Relaxed structures: R-3m CuGaO2(01-12) on I-42d CdSnAs2(100)

4 cells of CuGaO2(01-12) on 1 of CdSnAs2(100), with [01-1-1] along [010]; the film is strained by +2.4% and +1.3% in the plane and −1.6% along its normal. The learned potential PET-MAD placed the film on the substrate, for up to three pairs of terminations. DFT then relaxed up to 6 Å on each side of the interface, with the rest of the substrate held and the rest of the film rigid, and the same atoms of each slab alone.

The interface (32 As, 16 Cd, 36 Cu, 36 Ga, 72 O and 16 Sn atoms), relaxed in r2SCAN+rVV10:
208
Lattice="6.1211 0 0 0 11.989 0 0 0 60.48" pbc="T T F"
As 5.055 0.548 7.268
As 0.711 10.831 7.39
Sn 5.608 8.914 8.893
Sn 2.974 11.752 8.853
Cd 5.687 2.386 9.036
Cd 3.647 6.797 9.251
As 1.674 1.538 10.315
As 4.612 4.514 10.266
As 1.381 7.628 10.278
As 4.464 10.509 10.614
Sn 0.055 5.991 11.847
Cd 0.074 0.067 11.874
Sn 3.084 3.046 11.881
Cd 2.955 8.915 11.973
As 4.563 1.499 13.418
As 1.53 4.496 13.391
As 4.618 7.493 13.418
As 1.53 10.49 13.446
Sn 3.061 0 14.948
Cd 0 2.997 14.948
Cd 3.061 5.995 14.948
Sn 0 8.992 14.948
As 1.558 1.499 16.479
As 4.591 4.496 16.506
As 1.503 7.493 16.479
As 4.591 10.49 16.451
Cd 0 0 18.009
Sn 3.061 2.997 18.009
Sn 0 5.995 18.009
Cd 3.061 8.992 18.009
As 4.563 1.499 19.539
As 1.53 4.496 19.512
As 4.618 7.493 19.539
As 1.53 10.49 19.567
Sn 3.061 0 21.069
Cd 0 2.997 21.069
Cd 3.061 5.995 21.069
Sn 0 8.992 21.069
As 1.558 1.499 22.6
As 4.591 4.496 22.627
As 1.503 7.493 22.6
As 4.591 10.49 22.572
Cd 0 0 24.13
Sn 3.061 2.997 24.13
Sn 0 5.995 24.13
Cd 3.061 8.992 24.13
As 1.53 4.496 25.633
As 4.563 1.499 25.66
As 4.618 7.493 25.66
As 1.53 10.49 25.688
Cd 0.256 2.768 27.127
Cd 3.028 6.011 27.191
Sn 6.046 9.101 27.166
Sn 3.031 11.981 27.255
As 4.693 4.312 28.337
As 1.36 7.546 28.606
As 1.646 1.468 28.943
As 4.702 10.671 28.85
Cd 3.364 8.674 29.792
Sn 6.085 5.792 29.95
Sn 3.67 2.728 30.158
Cd 5.744 0.674 30.585
As 2.292 4.88 31.105
As 3.976 6.666 31.332
O 0.256 0.229 32.845
O 0.249 3.175 33.024
O 0.285 9.234 32.997
O 0.292 6.28 33.156
Cu 4.544 0.218 33.418
Ga 1.406 4.729 33.423
Ga 1.338 1.736 33.549
Cu 4.577 3.122 33.506
Cu 4.586 9.229 33.477
Ga 1.332 10.71 33.525
Ga 1.357 7.744 33.605
Cu 4.612 6.34 33.675
O 2.674 0.21 33.814
O 2.742 3.131 33.927
O 2.723 9.246 33.878
O 2.737 6.303 34.052
O 1.074 1.682 35.446
O 1.098 4.688 35.407
O 1.081 10.744 35.429
O 1.075 7.784 35.514
Ga 2.342 0.229 35.868
Cu 5.389 1.697 35.91
Ga 2.351 3.23 35.856
Cu 5.403 4.713 35.867
Ga 2.318 6.211 35.894
Cu 5.387 7.756 35.94
Ga 2.358 9.229 35.877
Cu 5.394 10.732 35.899
O 3.58 1.706 36.343
O 3.582 10.732 36.33
O 3.598 4.712 36.361
O 3.584 7.747 36.377
O 1.927 0.226 37.798
O 1.927 3.22 37.79
O 1.925 6.22 37.804
O 1.929 9.243 37.807
Cu 0.114 0.23 38.278
Ga 3.175 1.728 38.279
Cu 0.114 3.227 38.278
Ga 3.175 4.725 38.279
Cu 0.114 6.224 38.278
Ga 3.175 7.723 38.279
Cu 0.114 9.222 38.278
Ga 3.175 10.72 38.279
O 4.417 0.223 38.784
O 4.417 3.22 38.784
O 4.417 6.218 38.784
O 4.417 9.215 38.784
O 2.684 1.738 40.194
O 2.684 4.735 40.194
O 2.684 7.733 40.194
O 2.684 10.73 40.194
Ga 3.925 0.23 40.698
Cu 0.865 1.729 40.697
Ga 3.925 3.227 40.698
Cu 0.865 4.726 40.697
Ga 3.925 6.224 40.698
Cu 0.865 7.723 40.697
Ga 3.925 9.221 40.698
Cu 0.865 10.72 40.697
O 5.167 1.722 41.203
O 5.167 4.719 41.203
O 5.167 7.716 41.203
O 5.167 10.714 41.203
O 3.435 0.239 42.613
O 3.435 3.237 42.613
O 3.435 6.234 42.613
O 3.435 9.231 42.613
Cu 1.616 0.23 43.115
Ga 4.676 1.728 43.116
Cu 1.616 3.227 43.115
Ga 4.676 4.725 43.116
Cu 1.616 6.224 43.115
Ga 4.676 7.723 43.116
Cu 1.616 9.222 43.115
Ga 4.676 10.72 43.116
O 5.918 0.223 43.621
O 5.918 3.22 43.621
O 5.918 6.218 43.621
O 5.918 9.215 43.621
O 4.186 1.738 45.031
O 4.186 4.735 45.031
O 4.186 7.733 45.031
O 4.186 10.73 45.031
Ga 5.427 0.23 45.535
Cu 2.366 1.729 45.533
Ga 5.427 3.227 45.535
Cu 2.366 4.726 45.533
Ga 5.427 6.224 45.535
Cu 2.366 7.723 45.533
Ga 5.427 9.221 45.535
Cu 2.366 10.72 45.533
O 0.548 1.722 46.039
O 0.548 4.719 46.039
O 0.548 7.716 46.039
O 0.548 10.714 46.039
O 4.937 0.239 47.45
O 4.937 3.237 47.45
O 4.937 6.234 47.45
O 4.937 9.231 47.45
Cu 3.117 0.23 47.952
Ga 0.057 1.728 47.953
Cu 3.117 3.227 47.952
Ga 0.057 4.725 47.953
Cu 3.117 6.224 47.952
Ga 0.057 7.723 47.953
Cu 3.117 9.222 47.952
Ga 0.057 10.72 47.953
O 1.299 0.223 48.458
O 1.299 3.22 48.458
O 1.299 6.218 48.458
O 1.299 9.215 48.458
O 5.753 1.724 49.89
O 5.753 4.721 49.89
O 5.753 7.719 49.89
O 5.753 10.716 49.89
Cu 3.941 1.721 50.309
Cu 3.941 4.718 50.309
Cu 3.941 7.715 50.309
Cu 3.941 10.713 50.309
Ga 0.862 0.226 50.383
Ga 0.862 3.224 50.383
Ga 0.862 6.221 50.383
Ga 0.862 9.218 50.383
O 2.13 1.724 50.764
O 2.13 4.721 50.764
O 2.13 7.718 50.764
O 2.13 10.715 50.764
O 0.537 0.224 52.366
O 0.537 3.221 52.366
O 0.537 6.218 52.366
O 0.537 9.216 52.366
Cu 4.789 0.225 52.698
Ga 1.942 1.728 52.678
Cu 4.789 3.222 52.698
Ga 1.942 4.725 52.678
Cu 4.789 6.219 52.698
Ga 1.942 7.722 52.678
Cu 4.789 9.216 52.698
Ga 1.942 10.72 52.678
O 2.982 0.229 53.207
O 2.982 3.226 53.207
O 2.982 6.223 53.207
O 2.982 9.22 53.207

The strained slab of R-3m CuGaO2(01-12) alone (36 Cu, 36 Ga and 72 O atoms), relaxed in r2SCAN+rVV10:
144
Lattice="6.1211 0 0 0 11.989 0 0 0 33.6" pbc="T T F"
O 0.228 0.227 6.729
O 0.228 3.224 6.729
O 0.228 6.222 6.729
O 0.228 9.219 6.729
Cu 4.543 0.227 7.225
Ga 1.271 1.726 7.248
Cu 4.543 3.224 7.225
Ga 1.271 4.723 7.248
Cu 4.543 6.221 7.225
Ga 1.271 7.72 7.248
Cu 4.543 9.219 7.225
Ga 1.271 10.717 7.248
O 2.677 0.227 7.555
O 2.677 3.224 7.555
O 2.677 6.221 7.555
O 2.677 9.218 7.555
O 1.085 1.726 9.159
O 1.085 4.723 9.159
O 1.085 7.72 9.159
O 1.085 10.717 9.159
Ga 2.35 0.227 9.543
Ga 2.35 3.224 9.543
Ga 2.35 6.221 9.543
Ga 2.35 9.218 9.543
Cu 5.395 1.725 9.611
Cu 5.395 4.722 9.611
Cu 5.395 7.719 9.611
Cu 5.395 10.717 9.611
O 3.581 1.725 10.02
O 3.581 4.722 10.02
O 3.581 7.719 10.02
O 3.581 10.717 10.02
O 1.926 0.228 11.475
O 1.926 3.225 11.475
O 1.926 6.222 11.475
O 1.926 9.219 11.475
Cu 0.108 0.226 11.954
Ga 3.169 1.725 11.956
Cu 0.108 3.224 11.954
Ga 3.169 4.722 11.956
Cu 0.108 6.221 11.954
Ga 3.169 7.719 11.956
Cu 0.108 9.218 11.954
Ga 3.169 10.716 11.956
O 4.41 0.22 12.46
O 4.41 3.217 12.46
O 4.41 6.214 12.46
O 4.41 9.212 12.46
O 2.678 1.734 13.871
O 2.678 4.732 13.871
O 2.678 7.729 13.871
O 2.678 10.726 13.871
Ga 3.92 0.226 14.374
Cu 0.859 1.725 14.373
Ga 3.92 3.223 14.374
Cu 0.859 4.722 14.373
Ga 3.92 6.221 14.374
Cu 0.859 7.72 14.373
Ga 3.92 9.218 14.374
Cu 0.859 10.717 14.373
O 5.161 1.718 14.879
O 5.161 4.716 14.879
O 5.161 7.713 14.879
O 5.161 10.71 14.879
O 3.429 0.236 16.289
O 3.429 3.233 16.289
O 3.429 6.23 16.289
O 3.429 9.228 16.289
Cu 1.61 0.226 16.791
Ga 4.67 1.725 16.792
Cu 1.61 3.224 16.791
Ga 4.67 4.722 16.792
Cu 1.61 6.221 16.791
Ga 4.67 7.719 16.792
Cu 1.61 9.218 16.791
Ga 4.67 10.716 16.792
O 5.912 0.22 17.297
O 5.912 3.217 17.297
O 5.912 6.214 17.297
O 5.912 9.212 17.297
O 4.18 1.734 18.707
O 4.18 4.732 18.707
O 4.18 7.729 18.707
O 4.18 10.726 18.707
Ga 5.421 0.226 19.211
Cu 2.36 1.725 19.21
Ga 5.421 3.223 19.211
Cu 2.36 4.722 19.21
Ga 5.421 6.221 19.211
Cu 2.36 7.72 19.21
Ga 5.421 9.218 19.211
Cu 2.36 10.717 19.21
O 0.542 1.718 19.716
O 0.542 4.716 19.716
O 0.542 7.713 19.716
O 0.542 10.71 19.716
O 4.931 0.236 21.126
O 4.931 3.233 21.126
O 4.931 6.23 21.126
O 4.931 9.228 21.126
Cu 3.111 0.226 21.628
Ga 0.051 1.725 21.629
Cu 3.111 3.224 21.628
Ga 0.051 4.722 21.629
Cu 3.111 6.221 21.628
Ga 0.051 7.719 21.629
Cu 3.111 9.218 21.628
Ga 0.051 10.716 21.629
O 1.293 0.22 22.134
O 1.293 3.217 22.134
O 1.293 6.214 22.134
O 1.293 9.212 22.134
O 5.747 1.721 23.566
O 5.747 4.718 23.566
O 5.747 7.715 23.566
O 5.747 10.713 23.566
Cu 3.935 1.717 23.986
Cu 3.935 4.715 23.986
Cu 3.935 7.712 23.986
Cu 3.935 10.709 23.986
Ga 0.856 0.223 24.059
Ga 0.856 3.22 24.059
Ga 0.856 6.217 24.059
Ga 0.856 9.215 24.059
O 2.124 1.72 24.44
O 2.124 4.717 24.44
O 2.124 7.715 24.44
O 2.124 10.712 24.44
O 0.531 0.22 26.042
O 0.531 3.218 26.042
O 0.531 6.215 26.042
O 0.531 9.212 26.042
Cu 4.783 0.221 26.374
Ga 1.936 1.725 26.355
Cu 4.783 3.218 26.374
Ga 1.936 4.722 26.355
Cu 4.783 6.216 26.374
Ga 1.936 7.719 26.355
Cu 4.783 9.213 26.374
Ga 1.936 10.716 26.355
O 2.976 0.225 26.883
O 2.976 3.222 26.883
O 2.976 6.22 26.883
O 2.976 9.217 26.883
